Relaxed crystal structures

Cr3Ni7 (C2/m), relaxed in r2SCAN:
{"group": "C2/m", "cell": {"a": 12.777, "b": 3.526, "c": 5.02, "beta": 100.74}, "sites": [["Cr", "2a", 0, 0, 0], ["Cr", "4i", 0.199, 0, 0.6038], ["Ni", "2c", 0, 0, 0.5], ["Ni", "4i", 0.1997, 0, 0.0986], ["Ni", "4i", 0.4012, 0, 0.1992], ["Ni", "4i", 0.4006, 0, 0.7003]]}

Cr5Si (Cmmm), no spin, relaxed in r2SCAN:
{"group": "Cmmm", "cell": {"a": 3.974, "b": 8.53, "c": 4}, "sites": [["Cr", "2a", 0, 0, 0], ["Cr", "4i", 0, 0.3292, 0], ["Cr", "4j", 0, 0.1754, 0.5], ["Si", "2c", 0.5, 0, 0.5]]}

CrNiRh2 (P4/mmm), relaxed in r2SCAN:
{"group": "P4/mmm", "cell": {"a": 3.768, "c": 3.622}, "sites": [["Cr", "1a", 0, 0, 0], ["Ni", "1c", 0.5, 0.5, 0], ["Rh", "2e", 0, 0.5, 0.5]]}

CrNiRh2 (P4/mmm), no spin, relaxed in r2SCAN:
{"group": "P4/mmm", "cell": {"a": 3.752, "c": 3.512}, "sites": [["Cr", "1a", 0, 0, 0], ["Ni", "1c", 0.5, 0.5, 0], ["Rh", "2e", 0, 0.5, 0.5]]}

Cr5Si (P-3m1), relaxed in r2SCAN:
{"group": "P-3m1", "cell": {"a": 4.084, "c": 5.013}, "sites": [["Si", "1a", 0, 0, 0], ["Cr", "1b", 0, 0, 0.5], ["Cr", "2d", "1/3", "2/3", 0.173], ["Cr", "2d", "1/3", "2/3", 0.6753]]}

Cr5Si (P-3m1), relaxed in PBEsol:
{"group": "P-3m1", "cell": {"a": 3.983, "c": 4.869}, "sites": [["Si", "1a", 0, 0, 0], ["Cr", "1b", 0, 0, 0.5], ["Cr", "2d", "1/3", "2/3", 0.1767], ["Cr", "2d", "1/3", "2/3", 0.675]]}
